Relaxed structures: R-3m KLuS2(0001) on I-42d CuInS2(101)

8 cells of KLuS2(0001) on 3 of CuInS2(101), with [1-100] along [11-1]; the film is strained by −0.4% and −4.1% in the plane and +1.7% along its normal. The learned potential PET-MAD placed the film on the substrate, for up to three pairs of terminations. DFT then relaxed up to 6 Å on each side of the interface, with the rest of the substrate held and the rest of the film rigid, and the same atoms of each slab alone.

The interface (30 Cu, 30 In, 24 K, 24 Lu and 108 S atoms), relaxed in r2SCAN+rVV10:
216
Lattice="-2.7485 6.1944 0 -13.7427 -6.1944 0 0 0 61.44" pbc="T T F"
S -12.278 -4.136 6.966
S -9.529 2.058 6.966
S -4.032 2.058 6.966
Cu -13.749 -5.532 7.603
Cu -11 0.662 7.603
Cu -5.503 0.662 7.603
Cu -13.433 -2.775 8.254
Cu -7.936 -2.775 8.254
Cu -5.187 3.42 8.254
S -12.501 -0.626 8.433
S -7.004 -0.626 8.433
S -1.507 -0.626 8.433
In -11.098 -4.754 9.014
In -8.35 1.441 9.014
In -2.853 1.441 9.014
S -15.016 -2.957 9.798
S -9.519 -2.957 9.798
S -6.77 3.237 9.798
In -10.993 -1.04 10.382
In -5.496 -1.04 10.382
In -2.747 5.154 10.382
S -12.349 -5.336 11.121
S -9.6 0.859 11.121
S -4.103 0.859 11.121
Cu -13.73 -3.565 11.604
Cu -8.233 -3.566 11.604
Cu -5.484 2.629 11.604
S -12.528 -1.709 12.216
S -7.031 -1.709 12.216
S -4.282 4.486 12.216
Cu -13.743 0.145 12.832
Cu -8.246 0.145 12.832
Cu -2.749 0.145 12.832
S -9.62 -4.267 13.304
S -6.871 1.927 13.304
S -1.374 1.927 13.304
In -10.994 -2.343 14.063
In -5.497 -2.343 14.063
In -2.749 3.852 14.063
S -14.957 -0.489 14.679
S -9.46 -0.489 14.679
S -3.963 -0.489 14.679
In -13.743 -4.83 15.295
In -10.994 1.364 15.295
In -5.497 1.364 15.295
S -12.368 -2.906 16.053
S -6.871 -2.906 16.053
S -4.123 3.289 16.053
Cu -13.743 -1.123 16.526
Cu -8.246 -1.123 16.526
Cu -2.748 -1.123 16.526
S -12.528 0.73 17.142
S -7.031 0.73 17.142
S -1.534 0.73 17.142
Cu -10.994 -3.611 17.758
Cu -8.246 2.584 17.758
Cu -2.749 2.584 17.758
S -15.117 -1.828 18.231
S -9.62 -1.828 18.231
S -4.123 -1.828 18.231
In -13.743 -6.098 18.989
In -10.994 0.097 18.989
In -5.497 0.096 18.989
S -12.209 -4.244 19.605
S -9.46 1.95 19.605
S -3.963 1.95 19.605
In -13.743 -2.391 20.221
In -8.246 -2.391 20.221
In -5.497 3.803 20.221
S -12.368 -0.467 20.98
S -6.871 -0.467 20.98
S -1.374 -0.467 20.98
Cu -10.994 -4.878 21.453
Cu -8.246 1.316 21.453
Cu -2.749 1.316 21.453
S -9.78 -3.025 22.068
S -7.031 3.17 22.068
S -1.534 3.17 22.068
Cu -10.994 -1.171 22.684
Cu -5.497 -1.171 22.684
Cu -2.749 5.023 22.684
S -15.117 0.611 23.157
S -9.62 0.611 23.157
S -4.123 0.611 23.157
In -13.743 -3.659 23.916
In -8.246 -3.659 23.916
In -5.497 2.536 23.916
S -12.209 -1.805 24.532
S -6.712 -1.805 24.532
S -3.963 4.389 24.532
In -13.743 0.048 25.147
In -8.246 0.048 25.147
In -2.749 0.048 25.147
S -9.643 -4.216 25.921
S -6.894 1.979 25.921
S -1.373 1.97 25.929
Cu -10.983 -2.394 26.4
Cu -5.522 -2.42 26.445
Cu -2.75 3.771 26.394
S -15.275 -0.56 26.996
S -4.258 -0.567 27.023
S -9.771 -0.541 27.051
Cu -13.815 -4.946 27.692
Cu -11.119 1.215 27.699
Cu -5.62 1.192 27.686
S -12.453 -3.096 28.037
S -7.1 -3.067 28.014
S -4.23 3.019 27.998
In -13.718 -1.072 28.867
In -2.633 -1.108 28.866
In -8.267 -1.046 29.005
In -7.777 2.808 29.22
In -2.242 2.557 29.31
In -10.621 -3.424 29.605
S -1.005 0.52 29.669
S -12.166 0.643 29.685
S -6.671 0.69 29.673
S -15.12 -1.89 30.693
S -4.149 -1.684 30.684
S -9.526 -1.801 30.973
K -10.476 1.112 32.911
K -3.701 4.41 32.925
K -13.824 -0.408 33.018
K -6.925 2.482 33.035
S -2.703 2.205 34.944
S -12.974 -2.461 34.985
S -9.549 -0.906 34.979
S -16.078 -0.121 34.976
S -6.099 0.589 35.047
S -12.632 1.422 34.985
S -9.195 2.934 34.975
S -5.791 4.487 35.003
Lu -12.089 -4.487 36.433
Lu -8.646 -2.942 36.421
Lu -15.176 -2.194 36.43
Lu -1.793 0.164 36.41
Lu -5.215 -1.427 36.459
Lu -11.73 -0.648 36.458
Lu -8.299 0.888 36.471
Lu -4.854 2.443 36.468
S -14.275 -4.235 37.933
S -10.824 -2.691 37.945
S -13.933 -0.355 37.94
S -3.619 4.302 37.937
S -7.399 -1.16 37.962
S -3.948 0.399 37.955
S -10.497 1.195 37.951
S -7.053 2.724 37.968
K -13.031 -2.397 40.138
K -9.596 -0.849 40.138
K -16.123 -0.074 40.138
K -6.16 0.7 40.138
K -12.688 1.474 40.138
K -2.724 2.248 40.138
K -9.252 3.023 40.138
K -5.816 4.571 40.138
S -12.109 -4.471 42.341
S -8.673 -2.922 42.341
S -15.201 -2.148 42.341
S -5.237 -1.373 42.341
S -11.765 -0.599 42.341
S -1.802 0.175 42.341
S -8.33 0.949 42.341
S -4.894 2.498 42.341
Lu -14.291 -4.204 43.827
Lu -10.855 -2.656 43.827
Lu -7.419 -1.107 43.827
Lu -13.947 -0.333 43.827
Lu -3.984 0.442 43.827
Lu -10.511 1.216 43.827
Lu -7.076 2.764 43.827
Lu -3.64 4.313 43.827
S -13.037 -2.389 45.313
S -9.601 -0.84 45.313
S -16.129 -0.066 45.313
S -6.165 0.708 45.313
S -12.693 1.483 45.313
S -2.73 2.257 45.313
S -9.258 3.031 45.313
S -5.822 4.58 45.313
K -12.115 -4.462 47.514
K -8.679 -2.913 47.514
K -15.207 -2.139 47.514
K -5.244 -1.365 47.514
K -11.771 -0.591 47.514
K -1.808 0.184 47.514
K -8.336 0.958 47.514
K -4.9 2.506 47.514
S -14.31 -4.172 49.659
S -10.875 -2.624 49.659
S -7.439 -1.075 49.659
S -13.959 -0.317 49.663
S -4.003 0.473 49.659
S -10.524 1.231 49.663
S -7.088 2.78 49.663
S -3.652 4.328 49.663
Lu -16.157 -0.024 51.149
Lu -12.722 1.524 51.149
Lu -9.286 3.073 51.149
Lu -5.85 4.622 51.149
Lu -13.052 -2.377 51.173
Lu -9.617 -0.828 51.173
Lu -6.181 0.721 51.173
Lu -2.745 2.269 51.173
S -12.154 -4.402 52.644
S -8.719 -2.854 52.644
S -5.283 -1.305 52.644
S -1.847 0.243 52.644
S -15.24 -2.092 52.66
S -11.805 -0.543 52.66
S -8.369 1.005 52.66
S -4.933 2.554 52.66
K -14.009 -0.231 54.559
K -10.573 1.318 54.559
K -7.138 2.866 54.559
K -3.702 4.415 54.559

The strained slab of R-3m KLuS2(0001) alone (24 K, 24 Lu and 48 S atoms), relaxed in r2SCAN+rVV10:
96
Lattice="-2.7485 6.1944 0 -13.7427 -6.1944 0 0 0 34.56" pbc="T T F"
K -13.885 -0.434 6.57
K -10.45 1.114 6.57
K -7.014 2.664 6.57
K -3.579 4.212 6.57
S -12.992 -2.465 8.439
S -9.556 -0.916 8.44
S -16.092 -0.124 8.432
S -6.121 0.633 8.439
S -12.656 1.425 8.432
S -2.685 2.181 8.439
S -9.221 2.973 8.432
S -5.785 4.522 8.432
Lu -12.099 -4.485 9.908
Lu -8.664 -2.937 9.908
Lu -15.174 -2.201 9.93
Lu -5.228 -1.388 9.907
Lu -11.738 -0.653 9.93
Lu -1.792 0.161 9.908
Lu -8.303 0.896 9.93
Lu -4.867 2.445 9.93
S -14.273 -4.24 11.402
S -10.837 -2.691 11.402
S -7.401 -1.143 11.402
S -13.937 -0.35 11.394
S -3.966 0.406 11.402
S -10.502 1.198 11.394
S -7.066 2.747 11.394
S -3.63 4.296 11.394
K -13.037 -2.393 13.591
K -9.602 -0.844 13.591
K -16.129 -0.07 13.591
K -6.166 0.705 13.591
K -12.694 1.479 13.591
K -2.73 2.253 13.591
K -9.258 3.027 13.591
K -5.822 4.576 13.591
S -12.115 -4.466 15.794
S -8.679 -2.917 15.794
S -15.207 -2.143 15.794
S -5.244 -1.369 15.794
S -11.771 -0.595 15.794
S -1.808 0.18 15.794
S -8.336 0.954 15.794
S -4.9 2.503 15.794
Lu -14.297 -4.2 17.28
Lu -10.861 -2.651 17.28
Lu -7.425 -1.102 17.28
Lu -13.953 -0.328 17.28
Lu -3.99 0.446 17.28
Lu -10.517 1.221 17.28
Lu -7.082 2.769 17.28
Lu -3.646 4.318 17.28
S -13.043 -2.384 18.767
S -9.607 -0.836 18.767
S -16.135 -0.061 18.767
S -6.172 0.713 18.767
S -12.699 1.487 18.767
S -2.736 2.261 18.767
S -9.264 3.036 18.767
S -5.828 4.584 18.767
K -12.121 -4.457 20.967
K -8.685 -2.909 20.967
K -15.213 -2.135 20.967
K -5.25 -1.36 20.967
K -11.778 -0.586 20.967
K -1.814 0.188 20.967
K -8.342 0.963 20.967
K -4.906 2.511 20.967
S -14.316 -4.168 23.113
S -10.881 -2.619 23.113
S -7.445 -1.071 23.113
S -13.966 -0.313 23.117
S -4.009 0.478 23.113
S -10.53 1.236 23.117
S -7.094 2.784 23.117
S -3.658 4.333 23.117
Lu -13.058 -2.372 24.627
Lu -9.623 -0.823 24.627
Lu -16.163 -0.02 24.602
Lu -6.187 0.725 24.627
Lu -12.728 1.529 24.602
Lu -2.751 2.274 24.627
Lu -9.292 3.078 24.602
Lu -5.856 4.626 24.602
S -12.16 -4.397 26.097
S -8.725 -2.849 26.097
S -15.246 -2.087 26.113
S -5.289 -1.3 26.097
S -11.811 -0.539 26.113
S -1.853 0.248 26.097
S -8.375 1.01 26.113
S -4.939 2.559 26.113
K -14.015 -0.226 28.012
K -10.579 1.322 28.012
K -7.144 2.871 28.012
K -3.708 4.42 28.012

The interface (30 Cu, 30 In, 24 K, 24 Lu and 108 S atoms), relaxed in r2SCAN+rVV10:
216
Lattice="-2.7485 6.1944 0 -13.7427 -6.1944 0 0 0 61.44" pbc="T T F"
S -12.39 -0.529 6.926
S -6.893 -0.529 6.926
S -1.396 -0.528 6.926
S -14.881 -2.906 8.127
S -9.383 -2.906 8.127
S -6.635 3.288 8.127
In -13.353 1.217 8.211
In -7.856 1.217 8.211
In -2.358 1.217 8.211
In -10.977 -1.175 8.791
In -5.48 -1.175 8.791
In -2.731 5.019 8.791
S -12.477 -5.368 9.709
S -9.729 0.827 9.709
S -4.232 0.827 9.709
Cu -13.845 -3.522 10.066
Cu -8.348 -3.522 10.066
Cu -5.6 2.672 10.066
S -12.506 -1.733 10.71
S -7.009 -1.733 10.71
S -4.26 4.461 10.71
Cu -13.725 0.115 11.313
Cu -8.227 0.115 11.313
Cu -2.73 0.115 11.313
S -9.634 -4.272 11.822
S -6.885 1.922 11.822
S -1.388 1.922 11.822
In -10.994 -2.343 12.57
In -5.497 -2.343 12.57
In -2.749 3.852 12.57
S -14.957 -0.489 13.186
S -9.46 -0.489 13.186
S -3.963 -0.489 13.186
In -13.743 -4.83 13.802
In -10.994 1.364 13.802
In -5.497 1.364 13.802
S -12.368 -2.906 14.561
S -6.871 -2.906 14.561
S -4.123 3.289 14.561
Cu -13.743 -1.123 15.033
Cu -8.246 -1.123 15.033
Cu -2.748 -1.123 15.033
S -12.528 0.73 15.649
S -7.031 0.73 15.649
S -1.534 0.73 15.649
Cu -10.994 -3.611 16.265
Cu -8.246 2.584 16.265
Cu -2.749 2.584 16.265
S -15.117 -1.828 16.738
S -9.62 -1.828 16.738
S -4.123 -1.828 16.738
In -13.743 -6.098 17.497
In -10.994 0.097 17.497
In -5.497 0.096 17.497
S -12.209 -4.244 18.112
S -9.46 1.95 18.112
S -3.963 1.95 18.112
In -13.743 -2.391 18.728
In -8.246 -2.391 18.728
In -5.497 3.803 18.728
S -12.368 -0.467 19.487
S -6.871 -0.467 19.487
S -1.374 -0.467 19.487
Cu -10.994 -4.878 19.96
Cu -8.246 1.316 19.96
Cu -2.749 1.316 19.96
S -9.78 -3.025 20.575
S -7.031 3.17 20.575
S -1.534 3.17 20.575
Cu -10.994 -1.171 21.191
Cu -5.497 -1.171 21.191
Cu -2.749 5.023 21.191
S -15.117 0.611 21.664
S -9.62 0.611 21.664
S -4.123 0.611 21.664
In -13.743 -3.659 22.423
In -8.246 -3.659 22.423
In -5.497 2.536 22.423
S -12.209 -1.805 23.039
S -6.712 -1.805 23.039
S -3.963 4.389 23.039
In -13.743 0.048 23.654
In -8.246 0.048 23.654
In -2.749 0.048 23.654
S -9.62 -4.222 24.413
S -6.871 1.973 24.413
S -1.374 1.973 24.413
Cu -10.994 -2.439 24.886
Cu -5.497 -2.439 24.886
Cu -2.749 3.755 24.886
S -15.277 -0.586 25.502
S -9.78 -0.586 25.502
S -4.282 -0.586 25.502
Cu -13.764 -4.947 26.116
Cu -10.973 1.282 26.091
Cu -5.476 1.29 26.102
S -12.384 -3.157 26.549
S -9.575 3.026 26.607
S -4.096 3.054 26.623
In -13.768 -1.26 27.337
In -8.185 -1.216 27.282
In -2.756 -1.235 27.341
S -12.228 0.627 27.917
S -6.704 0.674 27.971
S -1.277 0.687 27.965
In -11.013 -3.694 28.528
In -8.325 2.451 28.7
In -2.867 2.479 28.725
S -9.655 -1.709 29.284
Cu -13.373 -5.732 29.405
S -15.233 -1.672 29.36
S -4.2 -1.718 29.397
Cu -10.682 0.395 29.462
Cu -5.149 0.459 29.527
Cu -8.204 -3.07 30.079
Cu -13.684 -2.883 30.187
Cu -5.492 3.146 30.245
S -12.173 -4.314 30.607
S -9.507 1.725 30.763
S -3.969 1.789 30.835
K -9.974 -3.9 33.016
K -3.137 -0.719 33.007
K -13.448 -5.532 33.11
K -6.537 -2.242 33.052
S -12.184 -3.604 35.024
S -8.751 -2.031 35.012
S -5.307 -0.462 35.027
S -11.84 0.277 35.023
S -1.884 1.06 35.041
S -8.403 1.849 35.012
S -4.97 3.401 35.009
S -15.265 -1.292 35.056
Lu -14.368 -3.307 36.491
Lu -10.943 -1.752 36.465
Lu -7.514 -0.185 36.466
Lu -14.014 0.542 36.506
Lu -4.076 1.369 36.478
Lu -10.585 2.1 36.487
Lu -7.153 3.657 36.492
Lu -3.718 5.191 36.513
S -13.463 -5.359 37.997
S -10.028 -3.801 37.983
S -6.602 -2.244 37.976
S -13.109 -1.5 37.994
S -3.168 -0.698 37.988
S -9.685 0.057 37.978
S -6.254 1.613 37.982
S -2.812 3.151 37.997
K -12.227 -3.518 40.175
K -8.791 -1.969 40.175
K -15.319 -1.195 40.175
K -5.356 -0.42 40.175
K -11.884 0.354 40.175
K -1.92 1.128 40.175
K -8.448 1.903 40.175
K -5.012 3.451 40.175
S -14.397 -3.268 42.377
S -10.961 -1.719 42.377
S -7.526 -0.171 42.377
S -14.053 0.604 42.377
S -4.09 1.378 42.377
S -10.618 2.152 42.377
S -7.182 3.701 42.377
S -3.746 5.249 42.377
Lu -13.487 -5.324 43.864
Lu -10.051 -3.776 43.864
Lu -6.615 -2.227 43.864
Lu -13.143 -1.453 43.864
Lu -3.18 -0.679 43.864
Lu -9.707 0.096 43.864
Lu -6.272 1.644 43.864
Lu -2.836 3.193 43.864
S -12.233 -3.509 45.35
S -8.797 -1.96 45.35
S -15.325 -1.186 45.35
S -5.361 -0.412 45.35
S -11.889 0.362 45.35
S -1.926 1.137 45.35
S -8.454 1.911 45.35
S -5.018 3.46 45.35
K -14.403 -3.259 47.551
K -10.967 -1.711 47.551
K -7.532 -0.162 47.551
K -14.06 0.612 47.551
K -4.096 1.386 47.551
K -10.624 2.161 47.551
K -7.188 3.709 47.551
K -3.753 5.258 47.551
S -13.499 -5.309 49.7
S -10.063 -3.76 49.7
S -6.628 -2.212 49.7
S -13.163 -1.421 49.696
S -3.192 -0.663 49.7
S -9.727 0.128 49.696
S -6.291 1.676 49.696
S -2.856 3.225 49.696
Lu -12.261 -3.467 51.186
Lu -8.826 -1.919 51.186
Lu -15.34 -1.174 51.21
Lu -5.39 -0.37 51.186
Lu -11.905 0.375 51.21
Lu -1.954 1.179 51.186
Lu -8.469 1.923 51.21
Lu -5.033 3.472 51.21
S -14.442 -3.2 52.68
S -11.007 -1.651 52.68
S -7.571 -0.102 52.68
S -14.093 0.659 52.697
S -4.135 1.446 52.68
S -10.657 2.208 52.697
S -7.221 3.757 52.697
S -3.786 5.305 52.697
K -13.548 -5.223 54.596
K -10.113 -3.674 54.596
K -6.677 -2.125 54.596
K -3.241 -0.577 54.596
